Relaxed structures from a DFT study of interstitial H in amorphous InGaZnO4 (cooled at 3 K/ps)

They can include metastable forms and reference structures, such as a clean host or a free molecule. Learned potentials proposed many of the starting structures, and made any amorphous part.

A periodic cell (Ga24HIn24O96Zn24, charge -1), relaxed in r2SCAN:
169
Lattice="12.8984 0 0 0 12.8984 0 0 0 12.8984" pbc="T T T"
Zn 5.814 8.437 0.027
O 1.476 2.928 0.233
O 9.666 11.905 0.214
Zn 3.362 6.574 0.273
Ga 7.839 12.168 0.346
O 11.363 1.374 0.364
O 4.68 2.244 0.412
O 7.709 4.263 0.384
Zn 7.983 6.333 0.42
O 12.681 7.111 0.366
O 11.55 4.051 0.582
O 5.812 12.224 0.599
Ga 10.937 7.669 0.784
O 7.825 1.02 1.048
O 9.742 6.359 1.008
Zn 5.85 4.745 1.225
O 4.784 9.501 1.261
Ga 0.945 12.239 1.322
O 6.397 6.819 1.447
O 7.577 10.564 1.392
In 12.749 2.467 1.527
Zn 10.623 0.008 1.618
O 3.949 5.047 1.572
O 12.127 11.598 1.554
In 3.102 3.091 1.661
O 2.645 7.638 1.723
In 5.79 1.101 1.854
In 8.414 2.811 1.866
O 0.977 5.137 1.85
O 2.384 11.355 1.997
Zn 10.782 5.029 2.112
O 10.699 8.94 2.099
Ga 5.868 10.642 2.135
Zn 3.015 9.504 2.165
Zn 8.983 9.796 2.32
O 0.916 0.887 2.364
In 0.669 7.249 2.362
O 6.472 3.123 2.634
O 3.965 1.51 2.901
Zn 3.448 6.339 3.027
O 11.66 6.535 3.042
O 10.174 1.257 3.124
O 9.467 3.999 3.127
O 5.298 12.095 3.142
Zn 3.343 12.528 3.139
In 11.764 10.405 3.239
O 12.18 3.497 3.267
O 0.539 9.145 3.267
In 6.677 7.545 3.376
O 2.089 3.268 3.551
Ga 0.804 4.564 3.661
O 8.683 8.318 3.708
O 9.743 11.186 3.66
O 6.142 9.541 3.769
O 7.165 0.926 3.91
Ga 10.447 7.57 3.943
O 1.728 6.221 4.071
Zn 8.919 0.059 4.173
Zn 0.747 0.442 4.21
O 3.187 9.595 4.205
Ga 11.055 2.446 4.277
O 4.75 6.936 4.265
O 7.105 5.801 4.449
Ga 6.358 2.588 4.501
O 12.743 11.665 4.659
O 4.889 3.762 4.793
Ga 6.067 12.501 4.823
In 3.379 2.253 4.862
O 2.567 0.148 4.979
In 8.766 4.77 4.986
O 10.98 8.995 5.04
Ga 4.798 9.632 5.046
In 1.333 9.74 5.103
Ga 5.417 5.479 5.159
O 12.387 1.487 5.321
In 8.997 9.915 5.3
O 10.143 6.324 5.357
O 7.612 11.591 5.448
O 5.287 1.227 5.635
O 10.39 3.464 5.689
O 0.271 4.769 5.682
O 7.518 3.226 5.813
O 4.857 11.388 5.751
Ga 1.391 6.303 5.885
O 9.602 0.583 6.053
In 11.492 12.483 6.17
O 0.694 7.948 6.265
H 12.671 10.264 6.283
Zn 0.546 2.816 6.41
Zn 11.359 5.094 6.352
Ga 3.289 12.074 6.421
O 2.445 2.826 6.613
Zn 9.143 2.319 6.687
O 8.037 8.65 6.651
O 5.133 8.834 6.669
Ga 12.007 8.892 6.767
O 2.875 6.059 6.87
Zn 9.149 7.154 6.95
O 2.212 10.632 6.873
O 5.459 5.57 6.991
O 10.123 10.946 7.035
In 8.292 12.217 7.325
O 8.575 5.386 7.371
Ga 5.277 1.27 7.537
O 10.84 7.852 7.728
In 6.828 4.194 7.774
In 4.337 7.246 7.778
Ga 6.65 9.101 7.759
O 3.804 0.198 7.855
In 3.38 4.201 7.874
O 6.916 0.726 8.12
O 12.512 2.609 8.109
O 5.112 3.002 8.118
O 12.188 12.533 8.116
O 8.61 2.915 8.403
O 11.408 5.157 8.374
Ga 1.622 9.891 8.481
O 7.142 10.71 8.487
O 12.706 9.591 8.582
O 1.518 4.73 8.83
O 5.987 7.879 8.974
O 2.716 8.357 9.033
Ga 12.592 1.088 9.14
In 11.087 10.962 9.06
Ga 12.767 4.085 9.154
Ga 11.414 6.915 9.185
In 9.314 4.751 9.303
O 9.14 12.543 9.316
O 4.015 5.716 9.467
Zn 2.962 12.851 9.573
In 8.114 1.443 9.814
In 1.974 6.492 9.813
O 2.356 10.967 9.82
O 1.33 0.93 9.933
O 7.213 4.948 9.882
Ga 8.07 11.12 10.015
O 9.887 6.581 10.148
O 0.012 7.105 10.178
O 9.448 9.96 10.3
O 11.364 1.339 10.487
In 5.928 6.563 10.592
O 3.365 2.744 10.792
O 12.447 4.085 10.944
O 4.361 0.134 10.978
O 6.551 2.196 11.013
O 9.05 3.263 10.98
Zn 9.125 8.114 11.04
In 3.397 9.272 10.967
O 11.94 11.272 10.997
Zn 3.751 4.544 11.189
O 5.232 10.065 11.306
Zn 1.024 11.163 11.297
O 7.297 12.062 11.372
Ga 4.79 1.857 11.517
Ga 7.164 3.887 11.515
Zn 1.756 1.806 11.576
Zn 12.856 8.339 11.699
Ga 5.43 11.777 11.749
In 10.905 2.919 11.813
O 2.207 5.697 11.789
O 4.377 7.537 11.797
O 7.412 7.594 11.846
Zn 11.975 0.119 11.886
O 5.529 4.877 11.943
O 1.536 9.38 11.91
O 10.83 8.64 12.101
Zn 10.497 10.524 12.146
O 1.043 12.765 12.447
In 0.42 5.036 12.71

A periodic cell (Ga24HIn24O96Zn24, charge -1), relaxed in HSE06:
169
Lattice="12.8984 0 0 0 12.8984 0 0 0 12.8984" pbc="T T T"
O 9.666 11.905 0.238
O 1.484 2.921 0.253
Zn 3.317 6.6 0.258
O 11.369 1.383 0.362
O 4.687 2.233 0.416
O 7.676 4.289 0.358
Zn 7.981 6.372 0.403
O 12.671 7.116 0.374
Ga 7.843 12.171 0.367
O 11.563 4.042 0.568
O 5.813 12.233 0.616
Ga 10.936 7.691 0.803
O 9.742 6.376 0.971
O 7.823 1.027 1.069
Zn 5.815 4.822 1.152
O 4.792 9.509 1.278
Ga 0.939 12.233 1.348
O 6.404 6.836 1.442
O 7.576 10.575 1.412
In 12.752 2.46 1.522
O 3.924 5.049 1.544
Zn 10.645 0.015 1.624
O 12.131 11.583 1.586
In 3.121 3.087 1.654
O 2.616 7.645 1.726
In 8.348 2.855 1.818
O 0.956 5.157 1.847
In 5.786 1.096 1.863
O 2.373 11.351 2.026
Zn 10.773 5.037 2.072
O 10.692 8.952 2.123
Zn 3.027 9.504 2.171
Ga 5.876 10.641 2.154
O 0.893 0.882 2.38
In 0.648 7.252 2.371
Zn 8.976 9.812 2.361
O 6.454 3.092 2.648
O 3.962 1.507 2.894
Zn 3.426 6.333 3.016
O 11.629 6.55 3.019
O 9.448 3.995 3.056
O 10.238 1.208 3.177
O 5.307 12.095 3.155
Zn 3.35 12.527 3.151
O 12.193 3.48 3.26
O 0.514 9.13 3.305
In 11.757 10.409 3.275
In 6.671 7.54 3.371
O 2.116 3.287 3.532
Ga 0.807 4.553 3.643
O 8.67 8.316 3.724
O 9.728 11.165 3.707
O 6.135 9.526 3.774
O 7.179 0.908 3.944
Ga 10.429 7.574 3.946
O 1.709 6.209 4.07
Zn 8.939 0.063 4.195
Zn 0.729 0.423 4.228
O 4.759 6.899 4.233
O 3.195 9.553 4.22
Ga 11.103 2.416 4.289
O 7.119 5.803 4.436
Ga 6.363 2.568 4.508
O 12.658 11.702 4.681
In 3.384 2.26 4.844
O 4.901 3.749 4.801
Ga 6.079 12.493 4.836
In 8.775 4.751 4.912
O 2.563 0.158 4.981
Ga 5.435 5.463 5.141
O 10.961 8.975 5.068
Ga 4.805 9.634 5.056
In 1.362 9.654 5.122
O 10.126 6.299 5.336
In 9.001 9.914 5.335
O 12.409 1.5 5.359
O 7.6 11.572 5.492
O 5.282 1.223 5.631
O 10.378 3.458 5.647
O 0.265 4.754 5.684
O 4.844 11.389 5.741
O 7.524 3.25 5.793
Ga 1.397 6.261 5.888
O 9.588 0.583 6.094
H 12.727 10.214 6.204
In 11.471 12.508 6.198
Zn 11.342 5.075 6.348
O 0.706 7.898 6.285
Zn 0.573 2.821 6.431
Ga 3.284 12.08 6.415
O 2.474 2.838 6.598
Zn 9.132 2.341 6.674
O 8.049 8.655 6.681
O 5.14 8.832 6.674
Ga 12.025 8.863 6.756
O 2.898 6.047 6.852
Zn 9.154 7.143 6.933
O 2.225 10.624 6.863
O 5.482 5.587 6.97
O 10.126 10.959 7.066
In 8.282 12.218 7.347
O 8.585 5.388 7.393
Ga 5.266 1.286 7.525
O 10.861 7.824 7.713
O 3.802 0.205 7.846
In 6.838 4.217 7.752
In 4.347 7.237 7.764
Ga 6.651 9.104 7.771
In 3.389 4.208 7.86
O 6.899 0.732 8.109
O 12.557 2.605 8.135
O 5.123 3.024 8.095
O 12.176 12.544 8.13
O 8.594 2.933 8.396
O 11.406 5.136 8.38
O 12.711 9.611 8.531
Ga 1.631 9.892 8.466
O 7.149 10.705 8.512
O 1.522 4.74 8.815
O 5.97 7.88 8.973
O 2.712 8.35 9.021
In 11.106 10.953 9.054
Ga 12.619 1.083 9.154
Ga 12.777 4.089 9.164
Ga 11.415 6.892 9.173
In 9.301 4.763 9.308
O 9.1 12.583 9.335
O 4.005 5.721 9.449
Zn 2.986 12.838 9.574
In 8.086 1.472 9.781
In 1.967 6.494 9.796
O 2.358 10.956 9.81
O 7.206 4.961 9.877
O 1.346 0.901 9.958
Ga 8.082 11.135 10.028
O 9.891 6.586 10.139
O 0.015 7.123 10.148
O 9.469 9.984 10.291
O 11.403 1.354 10.501
In 5.922 6.574 10.586
O 3.379 2.737 10.81
O 12.457 4.099 10.95
In 3.38 9.262 10.943
O 4.38 0.131 10.989
O 6.56 2.203 11.013
O 9.067 3.285 10.972
Zn 9.143 8.125 11.034
O 11.945 11.28 10.984
Zn 3.734 4.551 11.165
O 5.187 10.064 11.342
Zn 1.029 11.16 11.299
O 7.292 12.008 11.411
Ga 4.803 1.852 11.527
Ga 7.158 3.903 11.491
Zn 1.777 1.796 11.592
Zn 12.847 8.321 11.7
In 10.917 2.924 11.803
O 2.186 5.702 11.771
O 4.362 7.539 11.781
O 7.404 7.613 11.82
Ga 5.429 11.77 11.777
Zn 11.998 0.127 11.891
O 5.516 4.888 11.913
O 1.533 9.366 11.88
O 10.824 8.656 12.119
Zn 10.504 10.546 12.139
O 1.046 12.744 12.472
In 0.418 5.04 12.718
Zn 5.791 8.485 12.882

A periodic cell (Ga24HIn24O96Zn24, charge -1), relaxed in r2SCAN:
169
Lattice="12.8984 0 0 0 12.8984 0 0 0 12.8984" pbc="T T T"
Zn 5.802 8.459 0.01
O 1.483 2.927 0.212
O 9.663 11.916 0.165
O 11.355 1.361 0.331
Zn 3.389 6.597 0.287
O 12.663 7.107 0.33
Ga 7.831 12.179 0.317
O 4.657 2.259 0.353
O 7.73 4.275 0.378
Zn 7.984 6.353 0.402
O 11.564 4.042 0.563
O 5.804 12.238 0.566
Ga 10.926 7.682 0.77
O 7.814 1.038 1.002
O 9.741 6.363 0.999
Zn 5.883 4.774 1.263
O 4.775 9.51 1.251
Ga 0.943 12.233 1.297
O 6.4 6.854 1.42
O 7.58 10.596 1.394
In 12.754 2.417 1.492
Zn 10.608 0 1.593
In 3.119 3.124 1.637
O 3.97 5.072 1.572
O 12.12 11.615 1.57
O 2.661 7.639 1.734
In 5.783 1.125 1.805
O 1.005 5.182 1.834
In 8.425 2.803 1.867
O 2.427 11.397 1.917
Zn 10.78 5.028 2.086
O 10.695 8.924 2.119
Ga 5.857 10.658 2.118
Zn 2.98 9.527 2.167
In 0.663 7.281 2.325
Zn 8.989 9.826 2.323
O 0.906 0.859 2.379
O 6.469 3.149 2.598
O 3.978 1.554 2.868
O 11.671 6.53 3.028
O 10.133 1.275 3.068
O 9.491 3.987 3.133
Zn 3.414 6.345 3.054
O 0.615 9.217 3.089
O 5.3 12.13 3.107
Zn 3.343 12.57 3.094
O 12.177 3.479 3.197
In 11.795 10.404 3.244
In 6.665 7.579 3.356
O 2.109 3.319 3.518
Ga 0.771 4.564 3.608
O 8.686 8.345 3.719
O 9.772 11.201 3.651
O 6.13 9.569 3.758
O 7.171 0.968 3.875
Ga 10.454 7.593 3.905
Zn 8.912 0.066 4.149
O 1.661 6.251 4.13
Zn 0.726 0.34 4.216
Ga 11.012 2.48 4.215
O 3.175 9.679 4.189
O 7.106 5.782 4.327
O 4.745 6.957 4.252
Ga 6.36 2.627 4.473
In 3.375 2.3 4.839
O 4.895 3.798 4.793
O 12.743 11.564 4.794
Ga 6.079 12.535 4.78
O 2.577 0.207 4.929
In 8.774 4.826 4.978
O 11.033 9.022 5.022
Ga 4.782 9.674 5.037
Ga 5.439 5.512 5.148
In 1.31 9.658 5.104
O 12.341 1.455 5.248
O 10.184 6.361 5.345
In 9.011 9.931 5.303
O 7.625 11.621 5.399
O 5.293 1.263 5.6
O 0.254 4.593 5.607
O 10.389 3.477 5.659
O 4.888 11.434 5.733
O 7.521 3.27 5.786
Ga 1.481 5.964 5.939
O 9.566 0.621 6.029
In 11.448 12.537 6.163
Zn 11.373 5.077 6.328
Zn 0.523 2.706 6.371
Ga 3.323 12.158 6.372
O 2.423 2.791 6.619
O 8.016 8.665 6.633
Ga 12.176 8.776 6.626
Zn 9.129 2.356 6.659
O 5.09 8.861 6.661
O 3.066 5.855 6.758
O 2.241 10.767 6.841
O 5.693 5.74 6.941
O 0.432 7.07 7.048
Zn 9.181 7.205 6.952
O 10.108 10.983 6.987
O 8.641 5.415 7.343
In 8.269 12.244 7.293
Ga 5.304 1.317 7.495
H 1.07 7.513 7.631
In 4.368 7.199 7.741
O 10.834 7.999 7.706
Ga 6.621 9.12 7.734
O 3.825 0.27 7.828
In 6.867 4.248 7.751
In 3.331 4.076 8.002
O 6.928 0.768 8.091
O 12.515 2.611 8.096
O 5.149 3.054 8.079
O 12.161 12.556 8.1
O 11.401 5.164 8.343
O 12.758 9.722 8.256
O 8.62 2.951 8.384
Ga 1.681 10.01 8.401
O 7.128 10.735 8.452
O 1.502 4.774 8.813
O 2.654 8.345 8.907
O 5.944 7.936 8.985
In 11.075 10.922 8.971
Ga 12.586 1.091 9.132
Ga 12.754 4.1 9.124
Ga 11.437 6.95 9.079
In 9.338 4.779 9.289
O 9.126 12.562 9.285
O 4.008 5.726 9.452
Zn 2.974 12.878 9.529
In 8.129 1.471 9.786
O 2.374 10.989 9.81
O 1.341 0.957 9.906
O 7.237 4.985 9.872
In 1.981 6.503 9.867
Ga 8.062 11.139 9.978
O 9.925 6.621 10.091
O 0.02 7.196 10.102
O 9.44 9.97 10.255
O 11.356 1.341 10.473
In 5.948 6.592 10.576
O 3.381 2.8 10.699
O 4.362 0.164 10.94
O 12.46 4.093 10.921
In 3.396 9.269 10.908
O 11.944 11.237 10.914
O 6.559 2.231 10.977
O 9.063 3.284 10.961
Zn 9.131 8.118 10.997
Zn 3.788 4.575 11.222
O 5.211 10.082 11.284
Zn 1.025 11.158 11.286
O 7.287 12.062 11.346
Zn 1.758 1.854 11.527
Ga 4.794 1.888 11.458
Ga 7.185 3.912 11.507
Zn 12.824 8.347 11.678
Ga 5.417 11.796 11.72
Zn 11.943 0.088 11.847
In 10.912 2.922 11.795
O 2.217 5.694 11.81
O 4.363 7.546 11.765
O 7.422 7.619 11.826
O 1.533 9.359 11.845
O 5.557 4.912 11.938
O 10.811 8.659 12.094
Zn 10.468 10.54 12.069
O 1 12.757 12.418
In 0.416 5.037 12.709

A periodic cell (Ga24HIn24O96Zn24, charge -1), relaxed in HSE06:
169
Lattice="12.8984 0 0 0 12.8984 0 0 0 12.8984" pbc="T T T"
O 1.49 2.919 0.234
O 9.66 11.909 0.193
O 11.355 1.377 0.331
O 7.7 4.294 0.348
Zn 3.348 6.609 0.27
O 12.657 7.111 0.333
Ga 7.834 12.176 0.34
O 4.68 2.252 0.367
Zn 7.977 6.384 0.386
O 11.578 4.037 0.547
O 5.806 12.246 0.585
Ga 10.926 7.7 0.778
O 9.744 6.375 0.942
O 7.818 1.039 1.03
Zn 5.853 4.814 1.201
O 4.774 9.518 1.271
Ga 0.933 12.23 1.324
O 6.404 6.867 1.418
O 7.573 10.604 1.419
In 12.755 2.417 1.487
O 3.948 5.067 1.543
Zn 10.621 0.012 1.598
In 3.135 3.115 1.627
O 12.119 11.609 1.603
O 2.634 7.638 1.732
In 5.785 1.117 1.821
In 8.371 2.845 1.819
O 0.978 5.195 1.833
Zn 10.769 5.041 2.043
O 2.409 11.393 1.953
O 10.68 8.937 2.122
Ga 5.858 10.655 2.139
Zn 2.983 9.521 2.184
In 0.642 7.282 2.33
O 0.879 0.858 2.395
Zn 8.978 9.839 2.359
O 6.453 3.132 2.604
O 3.975 1.548 2.861
Zn 3.394 6.338 3.038
O 11.635 6.551 2.997
O 10.19 1.232 3.123
O 9.46 4.005 3.053
O 0.587 9.203 3.111
O 5.307 12.129 3.123
Zn 3.351 12.566 3.107
O 12.188 3.458 3.2
In 11.781 10.398 3.263
In 6.656 7.576 3.353
O 2.135 3.338 3.499
Ga 0.776 4.552 3.596
O 8.672 8.345 3.731
O 9.764 11.184 3.693
O 6.111 9.553 3.767
O 7.177 0.955 3.899
Ga 10.435 7.599 3.907
O 1.64 6.242 4.123
Zn 8.926 0.071 4.176
Zn 0.723 0.319 4.231
Ga 11.076 2.428 4.237
O 4.749 6.922 4.221
O 3.162 9.646 4.215
O 7.12 5.803 4.344
Ga 6.365 2.613 4.474
In 3.384 2.303 4.817
O 4.907 3.787 4.793
O 12.713 11.562 4.81
Ga 6.086 12.53 4.796
O 2.579 0.216 4.936
In 8.785 4.804 4.904
O 11.015 9.01 5.033
Ga 4.773 9.678 5.048
Ga 5.452 5.5 5.13
In 1.3 9.64 5.112
O 12.371 1.443 5.293
O 10.169 6.334 5.321
In 9.019 9.933 5.331
O 7.621 11.613 5.436
O 5.29 1.262 5.597
O 10.382 3.465 5.611
O 0.253 4.588 5.605
O 4.875 11.436 5.73
O 7.529 3.289 5.763
Ga 1.466 5.966 5.928
O 9.575 0.614 6.065
In 11.447 12.53 6.189
Zn 11.357 5.055 6.32
Zn 0.557 2.714 6.393
Ga 3.319 12.165 6.376
Zn 9.123 2.369 6.641
O 2.459 2.817 6.592
Ga 12.188 8.768 6.624
O 8.031 8.675 6.655
O 5.102 8.861 6.663
O 3.049 5.897 6.753
O 2.238 10.777 6.843
O 5.66 5.719 6.931
Zn 9.186 7.194 6.929
O 10.106 10.992 7.021
O 0.444 7.06 7.06
In 8.268 12.247 7.313
O 8.643 5.416 7.354
Ga 5.295 1.335 7.487
H 1.096 7.517 7.607
In 6.877 4.266 7.728
In 4.376 7.208 7.732
O 10.854 7.97 7.684
Ga 6.628 9.127 7.741
O 3.826 0.279 7.826
In 3.361 4.121 7.944
O 6.919 0.779 8.073
O 12.559 2.6 8.115
O 5.157 3.073 8.064
O 12.152 12.556 8.118
O 11.407 5.141 8.342
O 12.758 9.72 8.265
O 8.611 2.969 8.37
Ga 1.68 10.009 8.395
O 7.137 10.733 8.472
O 1.526 4.753 8.809
O 2.651 8.342 8.907
O 5.943 7.929 8.974
In 11.098 10.912 8.978
Ga 12.612 1.082 9.145
Ga 12.772 4.098 9.129
Ga 11.447 6.929 9.059
In 9.329 4.794 9.285
O 9.087 12.604 9.307
O 4.001 5.736 9.431
Zn 3.001 12.866 9.54
In 8.106 1.506 9.751
In 1.974 6.492 9.839
O 2.377 10.978 9.805
O 1.354 0.923 9.932
O 7.233 4.996 9.861
Ga 8.075 11.154 9.989
O 9.933 6.625 10.068
O 0.023 7.181 10.086
O 9.462 9.993 10.242
O 11.394 1.356 10.483
In 5.945 6.603 10.57
O 3.398 2.778 10.742
O 9.082 3.309 10.945
O 12.474 4.101 10.922
In 3.373 9.258 10.894
O 11.946 11.253 10.914
O 4.389 0.155 10.954
O 6.572 2.235 10.978
Zn 9.151 8.124 10.987
Zn 3.775 4.576 11.184
O 5.163 10.074 11.322
Zn 1.026 11.158 11.286
O 7.283 11.995 11.388
Zn 1.781 1.845 11.543
Ga 4.815 1.876 11.479
Ga 7.18 3.928 11.479
O 4.35 7.545 11.75
Zn 12.819 8.325 11.67
In 10.925 2.931 11.78
O 2.2 5.695 11.786
O 7.417 7.632 11.799
O 1.524 9.351 11.823
Ga 5.418 11.779 11.75
Zn 11.966 0.103 11.856
O 5.546 4.92 11.904
O 10.81 8.671 12.101
Zn 10.476 10.556 12.068
O 1.002 12.739 12.447
In 0.416 5.042 12.711
Zn 5.773 8.491 12.88

A periodic cell (Ga24HIn24O96Zn24, charge -1), relaxed in r2SCAN:
169
Lattice="12.8984 0 0 0 12.8984 0 0 0 12.8984" pbc="T T T"
Zn 5.878 8.341 0.076
O 9.714 11.97 0.112
O 1.515 2.962 0.209
O 11.394 1.368 0.347
Zn 3.382 6.585 0.263
Ga 7.876 12.219 0.295
O 4.708 2.299 0.362
O 7.752 4.276 0.388
Zn 8.035 6.309 0.42
O 12.655 7.107 0.37
O 11.579 4.083 0.503
O 5.827 12.24 0.581
Ga 10.93 7.713 0.832
O 7.838 1.058 1.006
O 9.747 6.406 1.141
O 4.894 9.546 1.191
Zn 5.887 4.763 1.254
Ga 0.87 12.185 1.338
O 7.663 10.655 1.407
In 12.814 2.408 1.475
O 6.449 6.841 1.461
Zn 10.598 0.043 1.605
In 3.152 3.107 1.609
O 3.974 5.079 1.56
O 2.681 7.643 1.736
In 5.803 1.13 1.815
O 1.022 5.161 1.838
O 12.057 11.636 1.772
In 8.454 2.815 1.895
Zn 10.847 5.025 2.106
Ga 5.941 10.703 2.105
O 2.259 11.215 2.07
O 10.737 8.94 2.211
Zn 3.265 9.442 2.188
In 0.697 7.224 2.321
O 0.956 0.83 2.382
Zn 9.012 9.827 2.364
O 6.492 3.162 2.609
H 1.165 9.94 2.586
O 3.968 1.49 2.838
O 0.588 9.278 3.044
O 10.09 1.305 3.09
Zn 3.425 6.302 3.061
O 11.722 6.55 3.092
O 5.261 12.095 3.12
Zn 3.297 12.511 3.089
O 12.191 3.472 3.15
O 9.528 4.003 3.165
In 6.704 7.571 3.398
In 11.705 10.458 3.437
O 2.144 3.294 3.469
Ga 0.812 4.531 3.628
O 6.14 9.568 3.741
O 9.713 11.209 3.741
O 8.7 8.376 3.755
O 7.126 0.957 3.857
Ga 10.461 7.603 3.936
O 1.669 6.279 4.108
Zn 8.883 0.1 4.191
Zn 0.701 0.316 4.226
Ga 11.009 2.532 4.215
O 4.762 6.942 4.239
O 3.202 9.611 4.18
O 7.125 5.8 4.411
Ga 6.369 2.627 4.485
In 3.377 2.263 4.809
O 4.89 3.784 4.759
Ga 6.039 12.542 4.794
O 2.561 0.181 4.933
O 12.754 11.554 4.902
In 8.803 4.831 5.027
Ga 4.809 9.689 5.039
Ga 5.438 5.493 5.139
O 11.079 9.014 5.089
O 12.323 1.457 5.231
In 1.409 9.513 5.254
O 10.135 6.413 5.376
In 8.983 9.945 5.365
O 7.585 11.649 5.43
O 0.338 4.516 5.532
O 5.278 1.261 5.624
O 10.453 3.547 5.69
O 4.855 11.436 5.742
O 7.538 3.261 5.789
Ga 1.328 6.109 5.934
O 9.552 0.656 6.056
In 11.432 12.573 6.21
Zn 11.502 5.236 6.317
Zn 0.548 2.7 6.364
Ga 3.294 12.16 6.402
O 2.463 2.786 6.594
O 7.977 8.653 6.629
Zn 9.203 2.413 6.689
Ga 12.157 8.569 6.682
O 5.102 8.867 6.657
O 2.892 6.046 6.814
O 12.781 6.813 6.803
O 2.279 10.723 6.87
O 5.495 5.613 6.964
Zn 9.15 7.21 7.006
O 10.057 11.007 6.996
In 8.232 12.293 7.314
O 8.573 5.426 7.371
Ga 5.242 1.313 7.532
In 4.337 7.248 7.747
In 6.835 4.22 7.758
Ga 6.614 9.139 7.751
O 3.769 0.258 7.87
In 3.363 4.187 7.865
O 10.708 8.089 7.873
O 6.865 0.768 8.135
O 12.508 2.534 8.072
O 5.113 3.052 8.096
O 12.165 12.479 8.127
O 12.783 9.638 8.188
O 8.59 2.937 8.396
Ga 1.691 9.955 8.423
O 11.349 5.074 8.451
O 7.111 10.747 8.457
O 1.495 4.735 8.77
In 11.072 10.78 8.916
O 5.972 7.907 8.964
O 2.71 8.376 8.977
Ga 12.549 1.031 9.147
Ga 12.767 4.026 9.098
Ga 11.395 6.895 9.095
In 9.307 4.753 9.306
O 9.091 12.572 9.289
O 3.99 5.768 9.431
Zn 2.914 12.881 9.602
In 1.926 6.516 9.746
In 8.098 1.462 9.811
O 2.317 10.986 9.826
O 7.215 4.964 9.881
O 1.292 0.983 9.964
Ga 8.046 11.147 9.981
O 12.87 7.119 10.135
O 9.919 6.56 10.174
O 9.394 9.945 10.271
O 11.291 1.276 10.47
In 5.968 6.599 10.573
O 3.401 2.887 10.679
O 11.91 11.152 10.848
O 12.741 3.784 10.933
In 3.417 9.261 10.932
O 4.344 0.195 10.966
O 6.539 2.239 10.997
O 9.076 3.272 10.982
Zn 9.14 8.097 11.007
Zn 3.811 4.665 11.161
O 5.209 10.139 11.199
Zn 1.611 2.307 11.28
Zn 0.973 11.048 11.289
O 7.29 12.091 11.352
Ga 4.756 1.921 11.464
Ga 7.18 3.907 11.524
Zn 12.808 8.3 11.685
Ga 5.417 11.823 11.721
Zn 11.918 0.034 11.832
In 10.944 2.884 11.783
O 2.202 5.751 11.755
O 4.42 7.557 11.805
O 1.543 9.268 11.847
O 7.449 7.576 11.856
O 5.568 4.932 11.956
Zn 10.434 10.534 12.025
O 10.796 8.655 12.144
O 0.864 12.556 12.467
In 0.457 5.038 12.706
